Relaxed surfaces of Sc4ZnS2 (Cmcm)

Miller indices refer to the conventional cell with roughly a = 3.7 Å, b = 12.0 Å, c = 12.6 Å. A slab's termination, or an adsorbate's site, needn't be the most stable one. Unless it was free, the lattice is the bulk crystal's, which may come from another functional.

A (130) slab (16 S, 32 Sc and 8 Zn atoms), relaxed in r2SCAN:
56
Lattice="8.1098 0 0 0 12.5416 0 0 0 24.755" pbc="T T F"
Zn 7.647 9.406 7.547
S 3.076 6.973 7.828
Sc 2.338 9.406 7.79
S 3.076 11.84 7.828
Sc 5.5 7.749 8.041
Sc 5.5 11.064 8.041
S 6.402 0.856 8.377
S 6.402 5.415 8.377
Sc 0.683 6.337 8.477
Sc 0.683 12.475 8.477
Sc 3.961 1.437 8.941
Sc 3.961 4.834 8.941
Zn 1.742 3.135 9.166
Sc 7.058 3.135 9.349
Sc 0.129 9.406 10.148
Zn 5.413 9.406 10.219
Sc 3.093 7.78 10.446
Sc 3.093 11.033 10.446
S 0.652 7.022 10.839
S 0.652 11.79 10.839
Sc 6.301 6.299 10.955
Sc 6.301 12.514 10.955
S 3.899 0.722 11.338
S 3.899 5.549 11.338
Sc 1.487 1.527 11.496
Sc 1.487 4.744 11.496
Sc 4.563 3.135 11.747
Zn 7.319 3.135 12.028
Zn 2.848 9.406 12.727
Sc 5.604 9.406 13.008
Sc 0.571 7.797 13.259
Sc 0.571 11.015 13.259
S 6.268 6.993 13.417
S 6.268 11.82 13.417
Sc 3.866 0.028 13.8
Sc 3.866 6.243 13.8
S 1.406 0.752 13.916
S 1.406 5.519 13.916
Sc 7.075 1.509 14.309
Sc 7.075 4.762 14.309
Zn 4.755 3.135 14.536
Sc 1.929 3.135 14.607
Sc 3.11 9.406 15.406
Zn 0.316 9.406 15.589
Sc 6.207 7.707 15.814
Sc 6.207 11.105 15.814
Sc 1.375 0.066 16.278
Sc 1.375 6.204 16.278
S 3.765 7.127 16.378
S 3.765 11.686 16.378
Sc 4.667 1.478 16.714
Sc 4.667 4.793 16.714
S 7.092 0.702 16.927
S 7.092 5.569 16.927
Sc 7.83 3.135 16.965
Zn 2.52 3.135 17.209

A (131) slab (16 S, 32 Sc and 8 Zn atoms), relaxed in r2SCAN with the first 17 atoms held:
56
Lattice="8.1098 0 0 2.4746 12.8276 0 0 0 25.1467" pbc="T T F"
Sc 3.062 8.613 10.789
S 8.755 9.33 11.212
Sc 6.321 10 11.609
S 3.887 10.669 12.006
Sc 9.58 11.386 12.43
Sc 8.697 4.904 12.747
Zn 2.881 6.555 12.717
S 6.28 4.077 12.839
Sc 5.655 6.541 12.781
Sc 3.846 3.303 12.926
S 1.413 2.529 13.013
Sc 2.038 0.065 13.072
Zn 4.812 0.051 13.135
Sc 7.106 1.702 13.105
Sc 8.697 8.047 13.422
S 6.28 8.764 13.846
Sc 3.846 9.434 14.243
S 3.096 5.236 7.326
S 6.429 3.619 7.447
Zn 7.663 7.684 7.538
Sc 5.524 5.954 7.665
Sc 8.81 4.473 7.839
Sc 2.34 7.596 7.802
Zn 1.798 1.36 7.992
Sc 4.019 2.98 7.981
Sc 7.19 1.325 8.106
Sc 5.463 9.141 8.316
S 3.048 9.944 8.37
Sc 8.755 10.482 9.045
S 6.355 11.249 9.242
Sc 3.927 11.91 9.745
Sc 3.103 5.471 10.083
Zn 5.391 7.125 10.12
Sc 8.207 7.114 10.093
Sc 6.324 3.864 10.227
Sc 4.513 0.618 10.341
S 8.769 4.666 10.274
S 3.904 3.095 10.442
Sc 1.461 2.281 10.456
Zn 7.278 0.579 10.601
S 9.519 10.128 14.626
Sc 7.097 10.774 15.113
Sc 6.271 4.282 15.305
Sc 3.18 6.011 15.297
Zn 8.501 5.994 15.414
Sc 1.432 2.645 15.456
Sc 10.304 12.354 15.531
Sc 4.677 1.224 15.586
S 3.818 3.579 15.688
Zn 4.924 12.488 15.721
S 7.116 1.942 15.881
Sc 6.243 7.563 16.005
Sc 9.447 8.694 16.627
S 3.822 8.085 16.671
Sc 4.794 10.34 17.3
S 7.158 9.472 17.431

A (023) slab (24 S, 48 Sc and 12 Zn atoms), relaxed in r2SCAN:
84
Lattice="3.6578 0 0 0 43.7395 0 0 0 25.1744" pbc="T T F"
Sc 0 21.603 7.831
Sc 1.829 43.368 7.789
Sc 0 2.505 7.943
Sc 1.829 24.463 7.92
Sc 0 39.554 8.105
S 0 29.892 8.528
Sc 0 6.146 8.648
S 1.829 7.928 8.624
Sc 1.829 28.114 8.581
S 0 19.305 8.831
S 1.829 41.06 8.904
Zn 1.829 4.079 9.188
Zn 0 26.057 9.152
S 0 33.387 9.187
S 0 0.39 9.308
S 1.829 22.368 9.324
S 1.829 11.389 9.384
Sc 1.829 31.509 9.413
Sc 0 9.534 9.565
Sc 1.829 35.153 9.643
Zn 0 37.293 9.662
Sc 0 13.101 9.844
Zn 1.829 15.237 9.771
Sc 0 17.318 10.434
Sc 1.829 20.131 10.461
Sc 0 41.941 10.516
Sc 1.829 39.128 10.695
Sc 1.829 1.303 10.807
Sc 0 23.311 10.791
Sc 1.829 7.221 11.232
Sc 1.829 26.38 11.213
Sc 0 29.253 11.16
Sc 0 4.348 11.252
Sc 0 33.011 11.797
Sc 1.829 11.077 12.021
S 1.829 34.782 12.098
S 0 12.852 12.325
S 0 2.1 12.421
S 1.829 24.138 12.382
Zn 0 8.952 12.481
Zn 1.829 30.975 12.466
Sc 1.829 14.677 12.587
Sc 0 36.547 12.587
Zn 0 20.403 12.693
Zn 1.829 42.119 12.708
S 1.829 5.217 12.792
S 0 16.503 12.849
S 0 27.255 12.754
S 1.829 38.312 13.076
Sc 1.829 18.278 13.153
Sc 0 40.084 13.377
Sc 1.829 22.134 13.942
Sc 0 25.007 13.923
Sc 0 0.102 14.014
Sc 1.829 2.975 13.962
Sc 0 6.044 14.384
Sc 1.829 28.052 14.368
Sc 1.829 33.967 14.479
Sc 1.829 9.224 14.713
Sc 0 12.037 14.74
Sc 0 31.153 14.658
Sc 0 16.254 15.331
Zn 1.829 14.118 15.403
Zn 0 35.802 15.513
Sc 1.829 37.942 15.532
Sc 0 19.821 15.61
S 1.829 17.966 15.791
Sc 1.829 41.585 15.762
S 1.829 6.987 15.851
S 0 28.965 15.867
Zn 0 3.298 16.022
Zn 1.829 25.276 15.986
S 0 39.708 15.988
S 0 10.05 16.343
S 1.829 32.034 16.271
Sc 0 23.209 16.526
Sc 1.829 1.241 16.594
S 1.829 21.427 16.55
S 0 43.202 16.646
Sc 0 33.54 17.069
Sc 0 26.85 17.231
Sc 1.829 4.892 17.254
Sc 0 7.752 17.344
Sc 1.829 29.726 17.385

A (011) slab (12 S, 24 Sc and 6 Zn atoms), relaxed in r2SCAN with the first 17 atoms held:
42
Lattice="3.6578 0 0 0 17.3192 0 0 0 28.2218" pbc="T T F"
Sc 1.829 6.696 11.775
Zn 0 0.521 12.053
Sc 1.829 15.687 12.122
Sc 0 9.551 12.441
S 1.829 4.282 12.525
S 0 7.229 13.479
Sc 1.829 1.961 13.564
Sc 0 13.143 13.882
Zn 1.829 10.99 13.952
Sc 0 4.815 14.23
S 1.829 14.82 14.497
Sc 1.829 7.815 15.165
Sc 0 16.475 15.165
S 1.829 0.81 15.832
Sc 0 10.815 16.099
Sc 0 2.487 16.447
Zn 1.829 4.64 16.377
Sc 0 2.763 7.553
S 0 0.302 8.084
Sc 1.829 5.539 8.204
S 1.829 3.218 9.163
Sc 0 15.57 9.479
Sc 1.829 8.985 9.624
Zn 0 6.855 9.715
Sc 1.829 0.814 9.882
S 0 10.737 9.949
Sc 0 3.812 10.799
Sc 1.829 12.083 11.175
S 0 13.949 11.435
Sc 1.829 13.685 16.752
S 0 8.397 16.852
S 1.829 11.362 17.758
Sc 0 6.087 17.914
Sc 1.829 17.278 18.192
Zn 0 14.956 18.353
Sc 1.829 8.966 18.569
S 0 1.602 18.946
Sc 1.829 3.475 19.139
Sc 0 12.05 19.265
S 0 4.905 20.338
Sc 1.829 6.638 20.62
Zn 0 9.073 20.617
